Relaxed point defects in Ba3V2O8 (R-3m)

Each is one defect in a periodic cell, named by the atoms that it adds and removes. Nearby atoms may have rearranged, and its site needn't be the most stable one. Unless it was free, the lattice is the bulk crystal's, which may come from another functional.

One O vacancy (Ba12O31V8), loosely relaxed in r2SCAN:
51
Lattice="-5.7896 -3.3427 7.1147 0 6.6853 7.1147 -5.7896 3.3427 -7.1147" pbc="T T T"
O -7.29 2.476 -4.908
O -4.319 2.488 -4.949
O -5.796 5.044 -4.95
Ba -5.791 3.343 -2.674
V -8.701 1.662 -1.576
V -2.878 1.665 -1.568
V -5.787 6.703 -1.568
O -2.725 1.625 0.127
O -8.706 1.659 0.126
O -5.746 6.859 0.128
V -5.79 3.343 1.702
O -5.781 1.668 2.094
O -7.238 4.187 2.092
O -4.339 4.182 2.077
O -7.304 -0.858 2.202
O -4.312 -0.881 2.162
O -10.186 4.132 2.203
O -1.396 4.144 2.181
O -8.709 6.735 2.161
O -2.899 6.749 2.181
Ba -8.688 1.67 2.731
Ba -2.899 1.67 2.725
Ba -5.793 6.682 2.725
Ba -5.79 -0.001 4.357
Ba -8.686 5.015 4.357
Ba -2.899 5.012 4.353
O -7.191 2.533 4.913
O -4.379 2.536 4.9
O -5.784 4.968 4.9
O -2.904 -0.056 4.961
O -8.699 -0.046 4.988
O -10.179 2.517 4.989
O -1.4 2.504 5.026
O -7.289 7.543 4.961
O -4.321 7.565 5.024
V -5.783 3.347 5.471
O -5.75 0.073 7.003
O -8.602 5.014 7.003
O -2.862 5.035 6.996
Ba -8.582 1.73 7.122
Ba -3.022 1.679 7.122
Ba -5.844 6.573 7.122
Ba -0.064 6.647 7.107
O -5.771 3.353 7.184
V -5.789 -0.014 8.711
V -8.696 5.023 8.711
V -2.895 5.015 8.705
Ba -5.789 3.344 9.844
O -5.804 1.611 12.006
O -7.296 4.197 12.007
O -4.316 4.193 12.07

One O vacancy (Ba12O31V8, charge +2), relaxed in HSE06:
51
Lattice="-5.7896 -3.3427 7.1147 0 6.6853 7.1147 -5.7896 3.3427 -7.1147" pbc="T T T"
O -4.323 2.472 -5.018
O -5.81 5.05 -5.013
O -7.355 2.441 -4.849
Ba -5.743 3.371 -2.786
V -2.9 1.637 -1.596
V -5.822 6.699 -1.596
V -8.321 1.883 -1.357
O -9.719 1.075 -0.973
O -7.233 2.511 -0.01
O -2.873 1.446 0.081
O -5.979 6.811 0.082
O -4.771 3.923 1.067
V -6.186 3.114 1.38
O -7.334 -0.874 2.137
O -10.212 4.115 2.131
O -5.84 1.717 2.242
O -7.218 4.12 2.24
O -1.461 4.123 2.23
O -2.954 6.701 2.228
O -4.376 -0.935 2.286
O -8.789 6.708 2.287
Ba -2.947 1.687 2.671
Ba -5.804 6.635 2.672
Ba -8.79 1.611 2.778
Ba -5.798 -0.044 4.446
Ba -8.726 5.03 4.446
Ba -2.853 5.04 4.444
O -7.172 2.544 4.846
O -4.362 2.578 4.84
O -5.741 4.962 4.84
O -2.909 -0.076 4.884
O -1.404 2.521 4.94
O -7.31 7.549 4.885
O -4.311 7.551 4.944
O -8.729 -0.064 5.022
O -10.208 2.504 5.023
V -5.776 3.35 5.402
O -5.931 0.16 7.029
O -8.605 4.814 7.029
Ba -8.477 1.789 7.062
Ba -3.046 1.925 7.113
O -5.756 3.361 7.106
O -3 4.953 7.131
Ba -5.652 6.424 7.114
Ba -0.258 6.542 7.17
V -5.849 0.003 8.706
V -8.712 4.962 8.706
V -2.965 4.975 8.835
Ba -5.889 3.285 9.785
O -5.775 1.624 12.015
O -7.273 4.214 12.012

One O vacancy (Ba12O31V8, charge +1, atomic moments summing to 0.7 μB), relaxed in HSE06:
51
Lattice="-5.7896 -3.3427 7.1147 0 6.6853 7.1147 -5.7896 3.3427 -7.1147" pbc="T T T"
O -4.305 2.48 -4.985
O -5.794 5.06 -4.986
O -7.302 2.47 -4.942
Ba -5.787 3.345 -2.812
V -8.646 1.694 -1.552
V -2.92 1.689 -1.555
V -5.788 6.656 -1.554
O -2.862 1.685 0.133
O -8.54 1.756 0.135
O -5.763 6.712 0.133
V -5.794 3.34 1.696
O -4.363 4.167 2.035
O -5.778 1.693 2.071
O -7.213 4.178 2.07
O -7.301 -0.869 2.204
O -4.314 -0.893 2.177
O -10.193 4.14 2.204
O -1.39 4.148 2.191
O -8.72 6.739 2.177
O -2.892 6.75 2.19
Ba -8.707 1.659 2.726
Ba -2.877 1.661 2.725
Ba -5.791 6.707 2.725
Ba -5.786 -0.038 4.385
Ba -8.715 5.037 4.385
Ba -2.874 5.027 4.38
O -7.177 2.542 4.875
O -4.394 2.546 4.868
O -5.783 4.951 4.868
O -8.735 -0.038 4.997
O -2.865 -0.047 4.962
O -10.19 2.483 4.999
O -1.384 2.462 5.029
O -7.263 7.572 4.962
O -4.35 7.599 5.028
V -5.785 3.346 5.448
O -5.764 0.115 7.021
O -8.573 4.98 7.021
O -2.922 4.999 7.019
Ba -3.096 1.734 7.104
Ba -8.497 1.779 7.103
Ba -5.836 6.481 7.104
Ba -0.08 6.638 7.099
O -5.78 3.349 7.151
V -5.789 0.007 8.713
V -8.678 5.011 8.713
V -2.912 5.005 8.713
Ba -5.789 3.344 9.884
O -5.804 1.576 12.061
O -7.327 4.215 12.063
O -4.275 4.217 12.159

One O vacancy (Ba12O31V8), relaxed in HSE06:
51
Lattice="-5.7896 -3.3427 7.1147 0 6.6853 7.1147 -5.7896 3.3427 -7.1147" pbc="T T T"
O -4.306 2.479 -4.961
O -5.796 5.06 -4.961
O -7.298 2.472 -4.922
Ba -5.787 3.344 -2.71
V -8.695 1.666 -1.574
V -2.88 1.667 -1.565
V -5.787 6.701 -1.565
O -2.746 1.629 0.118
O -8.702 1.662 0.113
O -5.753 6.839 0.118
V -5.788 3.344 1.729
O -5.779 1.66 2.081
O -7.243 4.193 2.079
O -4.331 4.186 2.066
O -7.305 -0.868 2.192
O -4.305 -0.888 2.158
O -10.194 4.135 2.193
O -1.387 4.146 2.173
O -8.712 6.745 2.158
O -2.892 6.754 2.172
Ba -8.68 1.674 2.716
Ba -2.905 1.676 2.712
Ba -5.791 6.675 2.711
Ba -5.788 0 4.36
Ba -8.684 5.017 4.36
Ba -2.898 5.012 4.36
O -7.184 2.538 4.926
O -4.39 2.542 4.915
O -5.784 4.957 4.915
O -8.705 -0.054 4.996
O -2.892 -0.061 4.969
O -10.19 2.516 4.997
O -1.388 2.501 5.035
O -7.288 7.556 4.969
O -4.317 7.576 5.034
V -5.785 3.346 5.483
O -5.757 0.064 7.013
O -8.614 5.012 7.012
O -2.876 5.026 7.009
Ba -8.585 1.729 7.123
Ba -3.021 1.683 7.125
Ba -5.842 6.572 7.124
Ba -0.065 6.647 7.104
O -5.775 3.352 7.183
V -5.788 -0.007 8.707
V -8.69 5.019 8.706
V -2.896 5.014 8.703
Ba -5.787 3.345 9.856
O -5.803 1.6 12.014
O -7.305 4.203 12.015
O -4.301 4.202 12.077

One interstitial Ag atom (AgBa12O32V8, net moment 1 μB), relaxed in r2SCAN with the lattice free:
53
Lattice="0.0594 -6.7636 -7.1568 5.8242 -3.365 7.0919 -0.1265 0.0634 21.41" pbc="T T T"
O 1.565 -7.616 -5.081
O 0.044 -5.028 -4.968
Ba 0.085 -6.707 -2.815
V 2.961 -8.436 -1.626
V 0.026 -3.362 -1.619
O 0.031 -6.728 -0.174
O 1.388 -5.912 2.109
O 2.886 -3.269 2.109
O 4.311 -5.789 2.288
Ba 0.058 -3.385 2.703
Ba 2.876 -5.01 4.342
O 4.465 -7.536 4.873
O 0.029 -5.112 4.922
O 1.526 -2.495 4.926
V -0.003 -6.714 5.527
O 2.958 -5.068 7.012
Ba 3.058 -8.113 7.109
Ba 5.654 -3.588 7.11
O 5.7 -6.655 7.172
O -0.026 -6.638 7.221
O 2.831 -1.701 7.226
V 5.823 -10.092 8.612
V 2.866 -5.009 8.715
O 4.425 -9.26 9.174
O 1.458 -4.188 9.249
O 2.862 -6.619 9.293
O 4.265 -4.211 9.291
Ba 2.838 -1.647 9.862
O 4.401 -5.909 11.891
O 1.583 -5.89 12.001
O 2.997 -3.464 11.995
O 1.343 -0.789 12.141
V 3.025 -5.104 12.474
O 2.878 -8.391 14.076
Ba 5.771 -6.697 14.2
O 3.16 -5.173 14.228
Ag 1.361 -4.1 14.227
V 2.852 -8.361 15.771
O 4.253 -7.557 16.372
O 5.757 -4.944 16.367
O 1.341 -2.508 16.445
Ba 5.766 -10.054 16.948
Ba 2.814 -4.983 16.985
Ba 5.658 -6.639 18.578
Ba 2.818 -1.684 18.588
O 4.257 -9.175 19.232
O 2.83 -6.755 19.188
O 4.358 -4.12 19.179
O -0.08 -1.69 19.208
O 1.319 -4.122 19.289
O 5.367 -6.493 21.29
Ba 2.917 -5.035 21.393
V 5.58 -6.605 23.136
